Relaxed point defects in Ga4Sb3As (P-43m)

Each is one defect in a periodic cell, named by the atoms that it adds and removes. Nearby atoms may have rearranged, and its site needn't be the most stable one. Unless it was free, the lattice is the bulk crystal's, which may come from another functional.

Hf in place of one Ga atom (As6Ga23HfSb18, charge +1), loosely relaxed in r2SCAN+rVV10:
48
Lattice="-5.9928 -5.9928 5.9928 -5.9928 5.9928 5.9928 -5.9928 0 -11.9857" pbc="T T T"
Ga -7.452 1.442 -7.426
Sb -8.924 -2.91 -6.007
As -5.98 0.024 -6.004
Sb -8.99 2.998 -5.987
Hf -10.592 -4.651 -4.619
Ga -10.541 1.439 -4.552
Ga -4.55 1.456 -4.562
Ga -7.385 -1.385 -4.514
Sb -14.979 0.006 -2.986
Sb -8.978 0.027 -2.991
Sb -3.023 -0.009 -3.027
Sb -11.979 3 -3.006
Sb -11.978 -2.917 -2.937
Ga -13.398 1.443 -1.454
Ga -10.49 -1.383 -1.386
Ga -4.552 -1.434 -1.442
Ga -7.424 1.463 -1.441
Ga -10.556 4.526 -1.414
Sb -8.972 -2.985 0.022
As -11.977 0.023 0.024
As -5.996 -0.001 -0.013
Sb -8.985 2.988 0.012
Ga -13.395 -1.461 1.433
Ga -4.557 1.427 1.42
Ga -7.441 4.552 1.44
Ga -7.424 -1.425 1.453
Ga -10.527 1.447 1.464
Sb -11.964 -2.995 3.003
Sb -5.994 -2.996 2.995
Sb -8.979 0.004 3.007
Sb -2.998 0.01 2.984
Sb -11.968 3.004 3
Sb -6.009 2.964 2.956
Sb -14.888 -0.034 3.098
Ga -7.495 -4.535 4.491
Ga -4.571 -1.414 4.53
Ga -4.539 4.483 4.483
Ga -10.525 -1.436 4.553
Ga -13.359 1.484 4.618
Ga -7.436 1.454 4.554
As -6.125 5.854 5.857
Sb -8.994 -2.999 5.998
As -11.969 -0.017 6.016
As -5.997 0.011 5.992
Sb -9.034 2.965 5.983
Ga -7.447 -1.422 7.422
Ga -7.508 4.484 7.443
Ga -10.551 1.429 7.453

Hf in place of one Ga atom (As6Ga23HfSb18, charge -1, atomic moments summing to 1.1 μB), loosely relaxed in r2SCAN+rVV10:
48
Lattice="-5.9928 -5.9928 5.9928 -5.9928 5.9928 5.9928 -5.9928 0 -11.9857" pbc="T T T"
Ga -7.413 1.487 -7.451
Ga -10.49 -1.404 -7.412
As -11.979 0.023 -5.986
As -5.967 0.036 -6.026
Sb -8.958 3.003 -5.966
Sb -8.958 -2.947 -5.935
Hf -10.767 -4.741 -4.781
Ga -7.382 -1.383 -4.558
Ga -4.551 1.464 -4.582
Ga -13.407 -1.41 -4.513
Ga -10.53 1.451 -4.542
Sb -5.997 -2.969 -2.975
Sb -11.921 -2.938 -2.974
Sb -14.967 0.021 -2.954
Sb -8.968 0.015 -2.988
Sb -3.025 0.011 -3.036
Sb -11.953 3.004 -2.972
Ga -10.527 -1.38 -1.392
Ga -4.526 -1.449 -1.442
Ga -13.406 1.484 -1.402
Ga -7.421 1.459 -1.433
Ga -10.475 4.581 -1.443
Sb -8.968 -2.975 0.005
As -11.98 0.034 0.048
As -5.985 -0.021 -0.019
Sb -8.986 2.981 0.024
Ga -4.54 1.414 1.393
Ga -13.417 -1.412 1.503
Ga -7.42 -1.436 1.457
Ga -10.543 1.465 1.487
Ga -7.434 4.536 1.458
Sb -5.982 2.936 2.947
Sb -11.958 -3 3.012
Sb -5.963 -2.964 3.016
Sb -8.981 0.001 3.007
Sb -2.977 0.029 2.978
Sb -14.97 0.087 2.998
Ga -7.492 -4.502 4.485
Ga -4.516 4.452 4.486
Ga -10.529 -1.435 4.571
Ga -13.395 1.442 4.588
Ga -7.426 1.446 4.558
As -6.258 5.722 5.736
Sb -8.975 -2.975 6.012
As -11.984 -0.019 6.03
Sb -9.038 2.93 6.011
Ga -10.569 1.406 7.479
Ga -7.504 4.449 7.474

Hf in place of one Ga atom (As6Ga23HfSb18, charge -3, atomic moments summing to 1 μB), loosely relaxed in r2SCAN+rVV10:
48
Lattice="-5.9928 -5.9928 5.9928 -5.9928 5.9928 5.9928 -5.9928 0 -11.9857" pbc="T T T"
Ga -6.644 -0.668 -9.862
Ga -10.486 -1.448 -7.388
Ga -7.488 1.542 -7.44
As -6.008 -0.015 -6.055
Sb -9.056 -3.037 -5.855
Sb -8.973 3.034 -5.909
Hf -11.006 -5.037 -5.108
Ga -7.41 -1.433 -4.558
Ga -10.565 1.439 -4.556
Ga -4.574 1.407 -4.609
Ga -13.392 -1.416 -4.468
Sb -11.92 -3.12 -3.111
Sb -8.991 0.007 -2.999
Sb -3.007 0.069 -2.996
Sb -5.969 2.978 -2.999
Sb -11.97 2.954 -2.93
Ga -10.596 -1.483 -1.505
Ga -16.431 -1.435 -1.458
Ga -4.417 -1.54 -1.398
Ga -13.47 1.503 -1.372
Ga -7.423 1.45 -1.435
Ga -10.437 4.497 -1.426
As -5.971 -0.045 -0.062
Sb -8.999 -2.972 0
As -12.012 -0.027 -0.007
Sb -8.939 2.969 0.085
Ga -10.565 1.406 1.441
Ga -4.544 1.396 1.383
Ga -13.434 -1.387 1.548
Ga -7.424 -1.41 1.452
Ga -7.406 4.555 1.523
Sb -5.922 -2.959 2.942
Sb -15.111 0.086 2.913
Sb -8.981 0.024 3.029
Sb -3.022 0.015 3.019
Sb -11.957 2.999 3.013
Sb -5.911 2.951 2.984
Ga -7.392 -4.409 4.523
Ga -13.494 1.438 4.5
Ga -10.548 -1.445 4.562
Ga -7.48 1.536 4.615
As -6.596 5.406 5.487
Sb -8.986 -2.952 6.028
As -12.058 -0.025 5.96
As -6.01 -0.006 5.977
Sb -8.847 3.105 6.233
Ga -10.547 1.438 7.292
Sb -8.993 0.072 8.981

Hf in place of one Ga atom (As6Ga23HfSb18, charge -2, atomic moments summing to 0.5 μB), loosely relaxed in r2SCAN+rVV10:
48
Lattice="-5.9928 -5.9928 5.9928 -5.9928 5.9928 5.9928 -5.9928 0 -11.9857" pbc="T T T"
Ga -6.666 -0.759 -9.895
Sb -8.999 0.001 -8.951
Ga -10.514 -1.465 -7.399
Ga -7.501 1.547 -7.429
As -6.011 -0.002 -6.073
Sb -9.025 -3.013 -5.852
Sb -8.985 3.046 -5.901
Hf -10.989 -4.994 -5.064
Ga -10.561 1.425 -4.56
Ga -4.591 1.42 -4.622
Ga -13.388 -1.417 -4.475
Ga -7.385 -1.41 -4.54
Sb -11.919 -3.091 -3.078
Sb -8.989 0.008 -2.992
Sb -3.047 0.038 -3.034
Sb -5.975 2.982 -2.997
Sb -11.948 2.927 -2.897
Ga -16.455 -1.478 -1.494
Ga -10.567 -1.479 -1.481
Ga -4.428 -1.546 -1.397
Ga -13.479 1.466 -1.369
Ga -7.42 1.45 -1.432
Ga -10.429 4.497 -1.41
As -5.972 -0.052 -0.063
Sb -8.99 -2.972 0.015
As -12.005 -0.03 0.001
Sb -8.929 2.968 0.086
Ga -10.551 1.404 1.441
Ga -4.535 1.368 1.38
Ga -7.425 -1.399 1.46
Ga -7.395 4.559 1.511
Ga -13.439 -1.382 1.559
Sb -5.934 -2.967 2.934
Sb -15.106 0.091 2.945
Sb -8.983 0.022 3.04
Sb -5.926 2.922 2.961
Sb -11.951 2.991 3.007
Ga -7.493 -4.399 4.438
Ga -13.481 1.451 4.513
Ga -10.552 -1.448 4.568
Ga -7.485 1.541 4.617
As -6.558 5.511 5.45
Sb -8.99 -2.955 6.036
As -12.042 -0.009 5.963
As -6.011 -0.001 5.971
Sb -8.828 3.136 6.229
Ga -10.52 1.452 7.296
Sb -8.999 0.051 8.982

Hf in place of one Ga atom (As6Ga23HfSb18, atomic moments summing to 0.6 μB), loosely relaxed in r2SCAN+rVV10:
48
Lattice="-5.9928 -5.9928 5.9928 -5.9928 5.9928 5.9928 -5.9928 0 -11.9857" pbc="T T T"
Ga -7.431 1.451 -7.444
Sb -8.922 -2.882 -6.02
As -5.967 0.023 -6.013
Sb -8.974 2.991 -5.989
Hf -10.6 -4.633 -4.648
Ga -10.535 1.449 -4.554
Ga -4.534 1.442 -4.569
Ga -13.428 -1.405 -4.531
Ga -7.386 -1.376 -4.531
Sb -5.988 -2.983 -2.99
Sb -14.995 0.012 -2.973
Sb -8.98 0.027 -2.988
Sb -3.011 -0.015 -3.024
Sb -11.979 2.989 -2.998
Sb -5.957 2.973 -2.991
Sb -11.968 -2.914 -2.948
Ga -10.521 -1.38 -1.391
Ga -4.547 -1.445 -1.44
Ga -13.412 1.449 -1.435
Ga -7.423 1.456 -1.437
Ga -10.531 4.522 -1.422
Sb -8.978 -2.983 0.008
As -11.986 0.023 0.042
As -5.994 -0.013 -0.013
Sb -8.988 2.976 0.023
Ga -7.428 -1.44 1.449
Ga -4.548 1.431 1.402
Ga -7.434 4.54 1.442
Ga -13.399 -1.468 1.469
Ga -10.536 1.449 1.474
Sb -5.988 -2.984 3.005
Sb -8.985 -0.005 3.004
Sb -2.993 0.02 2.968
Sb -5.992 2.956 2.956
Sb -14.912 -0.028 3.07
Ga -7.492 -4.53 4.501
Ga -4.554 -1.388 4.534
Ga -7.437 1.45 4.545
Ga -4.55 4.484 4.508
Ga -10.531 -1.444 4.554
Ga -13.386 1.467 4.595
As -6.142 5.855 5.863
Sb -8.981 -2.978 6.004
As -11.979 -0.015 6.009
As -5.999 0.026 5.994
Sb -9.034 2.95 5.99
Ga -7.502 4.474 7.44
Ga -10.564 1.426 7.46

Hf in place of one Ga atom (As6Ga23HfSb18, charge +1), loosely relaxed in HSE06:
48
Lattice="-5.9928 -5.9928 5.9928 -5.9928 5.9928 5.9928 -5.9928 0 -11.9857" pbc="T T T"
Ga -7.452 1.441 -7.431
Sb -8.936 -2.927 -5.999
As -5.979 0.022 -6.001
Sb -8.99 2.994 -5.989
Hf -10.581 -4.631 -4.605
Ga -4.543 1.457 -4.555
Ga -7.395 -1.396 -4.516
Ga -10.537 1.442 -4.547
Sb -5.979 -2.988 -2.993
Sb -11.972 -2.933 -2.951
Sb -14.98 0.008 -2.988
Sb -8.981 0.02 -2.992
Sb -3.019 -0.01 -3.022
Sb -11.981 2.996 -3.003
Ga -13.405 1.44 -1.454
Ga -10.493 -1.395 -1.396
Ga -4.549 -1.438 -1.443
Ga -7.431 1.466 -1.449
Ga -10.554 4.527 -1.421
Sb -8.975 -2.986 0.019
As -11.974 0.021 0.024
As -5.998 0.002 -0.014
Sb -8.988 2.99 0.01
Ga -13.4 -1.465 1.434
Ga -4.553 1.433 1.423
Ga -7.444 4.55 1.442
Ga -7.428 -1.431 1.454
Ga -10.524 1.452 1.469
Sb -11.963 -2.992 3
Sb -5.991 -2.995 2.995
Sb -8.98 0.001 3.006
Sb -3.002 0.011 2.986
Sb -6.005 2.968 2.961
Sb -14.906 -0.022 3.076
Ga -7.492 -4.531 4.49
Ga -4.567 -1.423 4.532
Ga -7.439 1.453 4.548
Ga -4.534 4.486 4.487
Ga -10.524 -1.439 4.553
Ga -13.374 1.484 4.604
As -6.108 5.873 5.876
Sb -8.989 -2.999 5.997
As -11.974 -0.01 6.012
As -5.995 0.01 5.993
Sb -9.023 2.97 5.986
Ga -7.448 -1.428 7.425
Ga -10.546 1.435 7.453
Ga -7.503 4.489 7.452

Hf in place of one Ga atom (As6Ga23HfSb18, atomic moments summing to 0.6 μB), loosely relaxed in HSE06:
48
Lattice="-5.9928 -5.9928 5.9928 -5.9928 5.9928 5.9928 -5.9928 0 -11.9857" pbc="T T T"
Ga -7.432 1.453 -7.449
Sb -8.933 -2.9 -6.01
As -5.964 0.025 -6.011
Sb -8.974 2.987 -5.988
Hf -10.598 -4.613 -4.635
Ga -4.527 1.449 -4.564
Ga -13.433 -1.407 -4.526
Ga -7.398 -1.385 -4.541
Ga -10.534 1.451 -4.548
Sb -5.993 -2.98 -2.995
Sb -11.973 -2.913 -2.951
Sb -15 0.016 -2.974
Sb -8.982 0.021 -2.992
Sb -3.013 -0.015 -3.021
Sb -11.981 2.987 -2.996
Ga -4.546 -1.45 -1.441
Ga -10.522 -1.387 -1.399
Ga -13.421 1.451 -1.436
Ga -7.432 1.458 -1.445
Ga -10.525 4.527 -1.432
Sb -8.976 -2.981 0.005
As -11.985 0.024 0.04
As -5.994 -0.007 -0.012
Sb -8.991 2.979 0.021
Ga -4.54 1.434 1.408
Ga -7.438 4.537 1.446
Ga -13.405 -1.468 1.469
Ga -7.427 -1.444 1.454
Ga -10.533 1.451 1.48
Sb -11.953 -3.015 3
Sb -5.985 -2.985 3.013
Sb -8.982 -0.006 3.006
Sb -2.991 0.021 2.969
Sb -5.991 2.955 2.956
Sb -14.921 -0.022 3.054
Ga -7.486 -4.536 4.502
Ga -4.542 -1.397 4.537
Ga -7.439 1.452 4.544
Ga -4.544 4.478 4.504
Ga -10.526 -1.449 4.554
Ga -13.397 1.465 4.581
As -6.124 5.857 5.872
Sb -8.974 -2.981 6.005
As -11.983 -0.014 6.007
As -5.998 0.022 5.993
Sb -9.029 2.953 5.995
Ga -7.497 4.477 7.444
Ga -10.563 1.43 7.461

Hf in place of one Ga atom (As6Ga23HfSb18, charge -1), loosely relaxed in HSE06:
48
Lattice="-5.9928 -5.9928 5.9928 -5.9928 5.9928 5.9928 -5.9928 0 -11.9857" pbc="T T T"
Ga -7.401 1.522 -7.481
Sb -8.936 -2.597 -6.123
As -5.933 0.059 -6.052
As -11.994 0.102 -5.979
Sb -8.965 3.024 -5.982
Hf -10.292 -4.688 -5.022
Ga -4.492 1.455 -4.607
Ga -13.306 -1.472 -4.533
Ga -7.356 -1.292 -4.542
Ga -10.606 1.61 -4.482
Ga -13.401 4.452 -4.486
Sb -11.783 -3.089 -3.084
Sb -2.995 -0.013 -3.059
Sb -14.898 -0.009 -3.011
Sb -8.995 0.075 -3.024
Sb -5.908 2.893 -2.934
Sb -12.223 2.842 -2.803
Ga -10.48 -1.458 -1.493
Ga -4.548 -1.448 -1.486
Ga -10.618 4.489 -1.534
Ga -7.44 1.429 -1.417
Ga -14.106 0.723 -0.573
Sb -8.926 -2.979 -0.019
As -5.972 -0.009 -0.018
Sb -8.999 3.016 -0.032
As -11.885 -0.135 0.095
Ga -7.389 -1.45 1.445
Ga -10.505 1.444 1.43
Ga -4.521 1.472 1.367
Ga -7.419 4.52 1.425
Ga -13.347 -1.547 1.565
Sb -2.952 0.083 2.903
Sb -5.943 -2.981 3.002
Sb -14.929 -0.043 3.039
Sb -8.968 0.002 2.979
Sb -6.002 2.935 2.953
Sb -11.986 2.999 2.952
Ga -7.498 -4.517 4.463
Ga -10.507 -1.436 4.529
Ga -4.601 -1.217 4.454
Ga -13.387 1.437 4.555
Ga -7.472 1.467 4.554
As -6.152 5.87 5.816
Sb -8.949 -2.943 5.978
As -11.949 -0.009 5.999
Sb -9.015 3.016 5.99
Ga -10.497 1.429 7.448
Ga -10.506 -1.49 10.438

Hf in place of one Ga atom (As6Ga23HfSb18, charge -3, atomic moments summing to 1 μB), relaxed in HSE06:
48
Lattice="-5.9928 -5.9928 5.9928 -5.9928 5.9928 5.9928 -5.9928 0 -11.9857" pbc="T T T"
Ga -6.638 -0.657 -9.855
Ga -10.491 -1.45 -7.385
Ga -7.505 1.549 -7.429
As -6.016 -0.003 -6.059
Sb -9.05 -3.028 -5.851
Sb -9.001 3.055 -5.911
Hf -10.95 -4.984 -5.018
Ga -7.418 -1.434 -4.563
Ga -4.582 1.418 -4.612
Ga -13.379 -1.438 -4.483
Ga -10.568 1.459 -4.534
Sb -11.928 -3.116 -3.08
Sb -5.982 -2.993 -2.981
Sb -8.995 0.002 -3.001
Sb -3.043 0.026 -3.033
Sb -5.976 2.977 -2.997
Sb -11.994 2.958 -2.923
Ga -16.444 -1.47 -1.532
Ga -10.604 -1.478 -1.496
Ga -4.423 -1.565 -1.402
Ga -7.424 1.435 -1.442
Ga -13.481 1.49 -1.364
Ga -10.452 4.491 -1.424
As -5.963 -0.055 -0.07
Sb -8.999 -2.975 -0.007
As -12.013 -0.019 0.017
Sb -8.947 2.955 0.074
Ga -7.427 -1.422 1.44
Ga -4.533 1.39 1.384
Ga -10.557 1.412 1.466
Ga -7.411 4.541 1.498
Ga -13.457 -1.387 1.555
Sb -5.928 -2.955 2.942
Sb -8.971 0.012 3.03
Sb -3.025 0.009 3.023
Sb -15.107 0.08 2.95
Sb -5.936 2.929 2.96
Ga -7.456 -4.44 4.432
Ga -13.481 1.424 4.513
Ga -10.538 -1.457 4.564
Ga -7.492 1.54 4.623
As -6.486 5.524 5.484
Sb -8.967 -2.978 6.01
As -12.024 -0.015 5.98
As -6.008 0.008 5.985
Sb -8.832 3.128 6.235
Ga -10.512 1.462 7.314
Sb -8.973 0.056 8.965

Hf in place of one Ga atom (As6Ga23HfSb18, charge -2, atomic moments summing to 0.5 μB), relaxed in HSE06:
48
Lattice="-5.9928 -5.9928 5.9928 -5.9928 5.9928 5.9928 -5.9928 0 -11.9857" pbc="T T T"
Ga -6.684 -0.758 -9.888
Sb -9.01 0.003 -8.945
Ga -10.514 -1.47 -7.393
Ga -7.498 1.549 -7.434
As -6.008 0.003 -6.066
Sb -8.988 3.052 -5.906
Sb -9.036 -3.024 -5.845
Hf -10.976 -4.974 -5.028
Ga -7.401 -1.421 -4.551
Ga -4.584 1.423 -4.613
Ga -13.382 -1.438 -4.483
Ga -10.558 1.44 -4.548
Sb -11.91 -3.096 -3.073
Sb -8.991 0.001 -2.996
Sb -3.05 0.018 -3.04
Sb -5.977 2.985 -2.999
Sb -11.959 2.929 -2.894
Ga -16.448 -1.486 -1.519
Ga -10.576 -1.477 -1.479
Ga -4.427 -1.56 -1.398
Ga -7.422 1.443 -1.441
Ga -13.489 1.463 -1.367
Ga -10.434 4.498 -1.416
As -5.962 -0.05 -0.064
Sb -8.992 -2.978 0.003
As -12.005 -0.024 0.015
Sb -8.936 2.96 0.077
Ga -7.429 -1.409 1.444
Ga -4.536 1.382 1.392
Ga -10.549 1.413 1.461
Ga -7.402 4.549 1.497
Ga -13.455 -1.379 1.563
Sb -5.932 -2.959 2.928
Sb -8.975 0.014 3.033
Sb -15.113 0.098 2.953
Sb -5.943 2.928 2.966
Sb -11.965 2.998 3.008
Ga -7.503 -4.408 4.405
Ga -13.48 1.44 4.51
Ga -10.544 -1.45 4.566
Ga -7.497 1.542 4.62
As -6.5 5.561 5.459
Sb -8.981 -2.97 6.022
As -12.028 -0.004 5.973
As -6.01 0.005 5.978
Sb -8.827 3.139 6.233
Ga -10.504 1.461 7.308
Sb -8.985 0.042 8.969
